Relaxed structures from a DFT study of gaseous Ru(C2H4); name: (ethylene)ruthenium

They can include metastable forms and fragments. An ion may have rearranged or come apart. Learned potentials proposed many of the starting structures.

The neutral form of Ru(C2H4) (2 C, 4 H and 1 Ru atoms, triplet), relaxed in ωB97X-D3(BJ):
7
pbc="F F F"
Ru -0.479 -0.289 1.703
C -0.656 0.042 -0.308
C 0.722 -0.002 0.072
H -1.089 -0.799 -0.848
H -1.113 1.002 -0.549
H 1.319 -0.877 -0.185
H 1.296 0.924 0.114

The cation of Ru(C2H4) (2 C, 4 H and 1 Ru atoms, charge +1, quartet), relaxed in ωB97X-D3(BJ):
7
pbc="F F F"
Ru -0.494 -0.338 1.759
C -0.609 0.067 -0.386
C 0.724 0.015 -0.022
H -1.103 -0.801 -0.816
H -1.112 1.023 -0.516
H 1.303 -0.895 -0.159
H 1.291 0.929 0.14

The anion of Ru(C2H4) (2 C, 4 H and 1 Ru atoms, charge -1, doublet), relaxed in ωB97X-D3(BJ):
7
pbc="F F F"
Ru -1.248 -1.285 0.195
C 0.323 -0.248 -0.604
C -0.168 0.408 0.58
H 0.123 0.194 -1.583
H 1.28 -0.776 -0.566
H -0.733 1.339 0.48
H 0.424 0.369 1.498
